Relaxed structures from a DFT study of CH3CH2C(O)CCCHCHCH adsorbed on Mo(321)

They can include metastable forms and reference structures, such as a clean host or a free molecule. Learned potentials proposed many of the starting structures, and made any amorphous part.

A slab (C8H8Mo66O), relaxed in rev-vdW-DF2 with the first 30 atoms held:
83
Lattice="9.9571 0 0 -1.9914 11.1768 0 0 0 27.5" pbc="T T F"
Mo 0 0 6
Mo 7.966 1.863 6
Mo 5.974 3.726 6
Mo 3.983 5.588 6
Mo 1.991 7.451 6
Mo 0 9.314 6
Mo 2.987 0.532 6.841
Mo 0.996 2.395 6.841
Mo 8.961 4.258 6.841
Mo 6.97 6.121 6.841
Mo 4.978 7.983 6.841
Mo 2.987 9.846 6.841
Mo 5.974 1.065 7.683
Mo 3.983 2.927 7.683
Mo 1.991 4.79 7.683
Mo 0 6.653 7.683
Mo 7.966 8.516 7.683
Mo 5.974 10.379 7.683
Mo 8.961 1.597 8.525
Mo 6.97 3.46 8.525
Mo 4.978 5.322 8.525
Mo 2.987 7.185 8.525
Mo 0.996 9.048 8.525
Mo -0.996 10.911 8.525
Mo 3.983 0.266 9.366
Mo 1.991 2.129 9.366
Mo 0 3.992 9.366
Mo 7.966 5.854 9.366
Mo 5.974 7.717 9.366
Mo 3.983 9.58 9.366
Mo 6.985 0.786 10.215
Mo 4.99 2.663 10.206
Mo 2.998 4.527 10.221
Mo 1.013 6.388 10.238
Mo -0.98 8.237 10.192
Mo 6.997 10.109 10.215
Mo 2.008 8.763 11.028
Mo 0.035 1.306 11.063
Mo 8.006 3.161 11.065
Mo 6.011 5.043 11.064
Mo 4.028 6.913 11.081
Mo 0.032 10.602 11.078
Mo 4.987 0.012 11.877
Mo 3.017 1.832 11.89
Mo 1.023 3.693 11.913
Mo -0.964 5.575 11.886
Mo 7.032 7.458 11.866
Mo 5.004 9.298 11.918
Mo 7.967 0.506 12.773
Mo 6.015 2.372 12.757
Mo 4.035 4.19 12.752
Mo 2.087 6.099 12.81
Mo 7.978 9.823 12.783
Mo 0.042 7.97 12.859
Mo 0.967 1.094 13.496
Mo 8.94 2.913 13.494
Mo 6.977 4.811 13.468
Mo 2.964 8.662 13.505
Mo 0.983 10.442 13.5
Mo 4.977 6.62 13.573
Mo 3.978 1.566 14.245
Mo 1.987 3.382 14.233
Mo 0.011 5.283 14.252
Mo 7.817 7.185 14.256
Mo 5.975 8.995 14.271
Mo 3.968 11.037 14.337
C 3.052 6.758 14.659
C 0.004 7.469 15.014
C 3.989 7.727 15.16
C 2.013 5.973 15.374
H -0.773 7.999 15.656
C 0.801 6.613 15.851
C 3.74 8.95 15.852
O 4.814 9.845 15.889
H 2.447 5.217 16.062
H 1.783 8.694 16.679
H 0.476 6.396 16.877
C 2.747 9.133 16.971
H 2.583 10.215 17.109
H 3.387 7.412 18.145
C 3.255 8.497 18.272
H 4.223 8.927 18.567
H 2.539 8.666 19.089

A slab (C8H8Mo66O), relaxed in rev-vdW-DF2 with the first 30 atoms held:
83
Lattice="9.9571 0 0 -1.9914 11.1768 0 0 0 27.5" pbc="T T F"
Mo 0 0 6
Mo 7.966 1.863 6
Mo 5.974 3.726 6
Mo 3.983 5.588 6
Mo 1.991 7.451 6
Mo 0 9.314 6
Mo 2.987 0.532 6.841
Mo 0.996 2.395 6.841
Mo 8.961 4.258 6.841
Mo 6.97 6.121 6.841
Mo 4.978 7.983 6.841
Mo 2.987 9.846 6.841
Mo 5.974 1.065 7.683
Mo 3.983 2.927 7.683
Mo 1.991 4.79 7.683
Mo 0 6.653 7.683
Mo 7.966 8.516 7.683
Mo 5.974 10.379 7.683
Mo 8.961 1.597 8.525
Mo 6.97 3.46 8.525
Mo 4.978 5.322 8.525
Mo 2.987 7.185 8.525
Mo 0.996 9.048 8.525
Mo -0.996 10.911 8.525
Mo 3.983 0.266 9.366
Mo 1.991 2.129 9.366
Mo 0 3.992 9.366
Mo 7.966 5.854 9.366
Mo 5.974 7.717 9.366
Mo 3.983 9.58 9.366
Mo 6.988 0.789 10.214
Mo 4.989 2.652 10.204
Mo 3.004 4.524 10.215
Mo 0.997 6.391 10.197
Mo -0.963 8.245 10.222
Mo 6.998 10.113 10.213
Mo 0.048 1.299 11.07
Mo 8.004 3.159 11.054
Mo 6.02 5.035 11.069
Mo 4.026 6.908 11.07
Mo 2.028 8.748 11.056
Mo 0.056 10.615 11.087
Mo 3.008 1.86 11.937
Mo 0.998 3.706 11.864
Mo -0.973 5.58 11.913
Mo 7.011 7.453 11.874
Mo 5.022 9.284 11.898
Mo 3.016 11.153 11.916
Mo 1.984 6.077 12.716
Mo 7.975 0.523 12.76
Mo 5.977 2.378 12.77
Mo 4.023 4.24 12.755
Mo 0.03 7.997 12.843
Mo 7.989 9.835 12.766
Mo 0.957 1.045 13.489
Mo 8.972 2.9 13.488
Mo 7.007 4.768 13.468
Mo 4.931 6.587 13.548
Mo 1.01 10.458 13.517
Mo 3 8.522 13.568
Mo 5.96 9.034 14.237
Mo 3.997 10.922 14.235
Mo 4.045 1.655 14.299
Mo 1.899 3.478 14.291
Mo -0.039 5.328 14.256
Mo 7.759 7.204 14.259
C 2.862 6.587 14.657
C 3.472 5.257 14.754
C -0.11 7.355 15.025
C 1.065 8.197 15.291
C 2.395 7.654 15.515
H -0.943 7.858 15.649
O 3.508 3.043 15.763
C 3.234 4.389 15.876
H 0.86 9.127 15.857
H 2.965 7.996 16.387
H 2.43 5.845 17.198
H 0.864 3.858 17.317
C 2.819 4.818 17.256
C 1.79 3.896 17.915
H 3.734 4.862 17.878
H 2.173 2.871 18.008
H 1.532 4.261 18.919

A slab (C8H8Mo66O), relaxed in rev-vdW-DF2 with the first 30 atoms held:
83
Lattice="9.9571 0 0 -1.9914 11.1768 0 0 0 27.5" pbc="T T F"
Mo 0 0 6
Mo 7.966 1.863 6
Mo 5.974 3.726 6
Mo 3.983 5.588 6
Mo 1.991 7.451 6
Mo 0 9.314 6
Mo 2.987 0.532 6.841
Mo 0.996 2.395 6.841
Mo 8.961 4.258 6.841
Mo 6.97 6.121 6.841
Mo 4.978 7.983 6.841
Mo 2.987 9.846 6.841
Mo 5.974 1.065 7.683
Mo 3.983 2.927 7.683
Mo 1.991 4.79 7.683
Mo 0 6.653 7.683
Mo 7.966 8.516 7.683
Mo 5.974 10.379 7.683
Mo 8.961 1.597 8.525
Mo 6.97 3.46 8.525
Mo 4.978 5.322 8.525
Mo 2.987 7.185 8.525
Mo 0.996 9.048 8.525
Mo -0.996 10.911 8.525
Mo 3.983 0.266 9.366
Mo 1.991 2.129 9.366
Mo 0 3.992 9.366
Mo 7.966 5.854 9.366
Mo 5.974 7.717 9.366
Mo 3.983 9.58 9.366
Mo 6.986 0.786 10.192
Mo 5.006 2.658 10.216
Mo 3.002 4.511 10.214
Mo 1.008 6.388 10.205
Mo -0.984 8.253 10.22
Mo 6.988 10.114 10.238
Mo 0.018 1.311 11.03
Mo 7.998 3.151 11.079
Mo 6.011 5.03 11.064
Mo 4.023 6.887 11.065
Mo 2.029 8.768 11.063
Mo 0.044 10.639 11.082
Mo 5.041 0.007 11.867
Mo 3.011 1.846 11.92
Mo 1.006 3.736 11.879
Mo -0.966 5.558 11.89
Mo 6.998 7.419 11.912
Mo 5.01 9.3 11.884
Mo 0.055 7.915 12.75
Mo 5.987 2.372 12.784
Mo 3.986 4.232 12.772
Mo 2.033 6.097 12.757
Mo 8.062 9.826 12.809
Mo 8.008 0.516 12.86
Mo 0.968 1.21 13.516
Mo 8.947 2.99 13.495
Mo 6.94 4.82 13.497
Mo 4.957 6.637 13.495
Mo 2.995 8.537 13.468
Mo 0.995 10.344 13.57
Mo -0.005 5.298 14.243
Mo 7.961 7.112 14.232
Mo 5.98 9.007 14.248
Mo 3.982 1.542 14.271
Mo 1.986 3.586 14.33
Mo 3.835 10.91 14.257
C -0.926 10.477 14.659
C 7.977 0.014 15.016
C 2.001 0.272 15.161
C 7.989 9.684 15.361
H 7.202 0.544 15.66
C 6.778 10.326 15.846
C 1.766 1.474 15.893
O 2.819 2.389 15.893
H -1.536 8.921 16.044
H -0.338 3.346 16.58
H 0.004 0.884 16.927
H 6.452 10.101 16.87
C 0.838 1.581 17.076
C 0.315 2.979 17.392
H 1.136 3.699 17.529
H 1.415 1.206 17.945
H -0.28 2.966 18.317

A slab (C8H8Mo66O), relaxed in rev-vdW-DF2 with the first 30 atoms held:
83
Lattice="9.9571 0 0 -1.9914 11.1768 0 0 0 27.5" pbc="T T F"
Mo 0 0 6
Mo 7.966 1.863 6
Mo 5.974 3.726 6
Mo 3.983 5.588 6
Mo 1.991 7.451 6
Mo 0 9.314 6
Mo 2.987 0.532 6.841
Mo 0.996 2.395 6.841
Mo 8.961 4.258 6.841
Mo 6.97 6.121 6.841
Mo 4.978 7.983 6.841
Mo 2.987 9.846 6.841
Mo 5.974 1.065 7.683
Mo 3.983 2.927 7.683
Mo 1.991 4.79 7.683
Mo 0 6.653 7.683
Mo 7.966 8.516 7.683
Mo 5.974 10.379 7.683
Mo 8.961 1.597 8.525
Mo 6.97 3.46 8.525
Mo 4.978 5.322 8.525
Mo 2.987 7.185 8.525
Mo 0.996 9.048 8.525
Mo -0.996 10.911 8.525
Mo 3.983 0.266 9.366
Mo 1.991 2.129 9.366
Mo 0 3.992 9.366
Mo 7.966 5.854 9.366
Mo 5.974 7.717 9.366
Mo 3.983 9.58 9.366
Mo 6.977 0.78 10.192
Mo 4.991 2.65 10.223
Mo 2.995 4.517 10.211
Mo 1.01 6.385 10.208
Mo -0.98 8.258 10.226
Mo 6.996 10.109 10.235
Mo 0.019 1.311 11.04
Mo 7.993 3.169 11.068
Mo 6.008 5.032 11.057
Mo 4.016 6.891 11.068
Mo 2.03 8.771 11.069
Mo 0.039 10.654 11.111
Mo 3.039 1.843 11.913
Mo 1.01 3.709 11.904
Mo -0.957 5.567 11.884
Mo 6.999 7.414 11.896
Mo 5.028 9.283 11.888
Mo 3.047 11.16 11.876
Mo 7.993 0.534 12.744
Mo 5.987 2.396 12.763
Mo 3.983 4.24 12.773
Mo 2.023 6.107 12.759
Mo 0.061 7.928 12.756
Mo 8.064 9.793 12.847
Mo 8.908 3.042 13.526
Mo 6.923 4.82 13.503
Mo 4.923 6.627 13.49
Mo 2.997 8.549 13.489
Mo 0.875 1.195 13.619
Mo 0.999 10.359 13.611
Mo 4.023 1.534 14.238
Mo 0.005 5.343 14.25
Mo 7.941 7.075 14.204
Mo 6 9.036 14.205
Mo 3.953 10.902 14.232
Mo 1.999 3.599 14.316
C 8.925 1.116 14.694
C -0.956 10.497 14.736
C 2.018 0.244 15.21
H 8.483 1.995 15.28
C 7.73 10.015 15.361
C 6.678 11.046 15.443
O 2.885 2.382 15.849
C 1.837 1.459 15.926
H 7.849 9.339 16.225
H 6.102 11.111 16.379
H -0.142 3.388 16.721
H 0.17 0.89 17.133
C 1.012 1.593 17.181
C 0.528 3.004 17.509
H 1.372 3.701 17.613
H 1.666 1.239 18.003
H -0.032 3.008 18.456

A slab (C8H8Mo66O), relaxed in rev-vdW-DF2 with the first 30 atoms held:
83
Lattice="9.9571 0 0 -1.9914 11.1768 0 0 0 27.5" pbc="T T F"
Mo 0 0 6
Mo 7.966 1.863 6
Mo 5.974 3.726 6
Mo 3.983 5.588 6
Mo 1.991 7.451 6
Mo 0 9.314 6
Mo 2.987 0.532 6.841
Mo 0.996 2.395 6.841
Mo 8.961 4.258 6.841
Mo 6.97 6.121 6.841
Mo 4.978 7.983 6.841
Mo 2.987 9.846 6.841
Mo 5.974 1.065 7.683
Mo 3.983 2.927 7.683
Mo 1.991 4.79 7.683
Mo 0 6.653 7.683
Mo 7.966 8.516 7.683
Mo 5.974 10.379 7.683
Mo 8.961 1.597 8.525
Mo 6.97 3.46 8.525
Mo 4.978 5.322 8.525
Mo 2.987 7.185 8.525
Mo 0.996 9.048 8.525
Mo -0.996 10.911 8.525
Mo 3.983 0.266 9.366
Mo 1.991 2.129 9.366
Mo 0 3.992 9.366
Mo 7.966 5.854 9.366
Mo 5.974 7.717 9.366
Mo 3.983 9.58 9.366
Mo 6.996 0.794 10.218
Mo 4.995 2.647 10.208
Mo 2.996 4.513 10.196
Mo 1.006 6.393 10.224
Mo -0.984 8.246 10.217
Mo 6.995 10.107 10.236
Mo 6.014 5.026 11.044
Mo 2.008 8.757 11.03
Mo 0.054 1.306 11.084
Mo 8.008 3.164 11.072
Mo 4.027 6.894 11.06
Mo 0.033 10.619 11.061
Mo 3.011 1.845 11.91
Mo 1.009 3.72 11.935
Mo -0.987 5.588 11.864
Mo 7.012 7.442 11.915
Mo 5.04 9.315 11.889
Mo 3.004 11.12 11.916
Mo 2.015 6.089 12.732
Mo 7.991 0.512 12.792
Mo 5.985 2.374 12.76
Mo 3.989 4.223 12.755
Mo 0.007 7.992 12.828
Mo 8.001 9.842 12.791
Mo 5.014 6.565 13.449
Mo 0.994 1.108 13.499
Mo 8.909 2.904 13.484
Mo 6.979 4.779 13.483
Mo 3.031 8.39 13.512
Mo 1.013 10.401 13.548
Mo 5.871 8.999 14.231
Mo 3.972 1.659 14.263
Mo 2.032 3.527 14.287
Mo -0.085 5.372 14.299
Mo 7.877 7.132 14.261
Mo 3.912 10.992 14.265
C 1.502 7.123 14.714
C 1.227 8.569 14.721
C 3.914 9.091 15.432
O 1.502 4.915 15.761
C 1.25 6.272 15.848
C 1.496 9.575 15.764
H 4.777 8.746 16.083
C 2.861 9.713 16.182
H 0.702 9.991 16.395
C 0.844 6.713 17.226
H 0.372 7.705 17.163
H 3.057 10.159 17.168
H 0.089 6.009 17.614
H 2.809 7.458 17.821
H 2.515 5.755 18.245
C 2.049 6.748 18.179
H 1.737 7.051 19.189
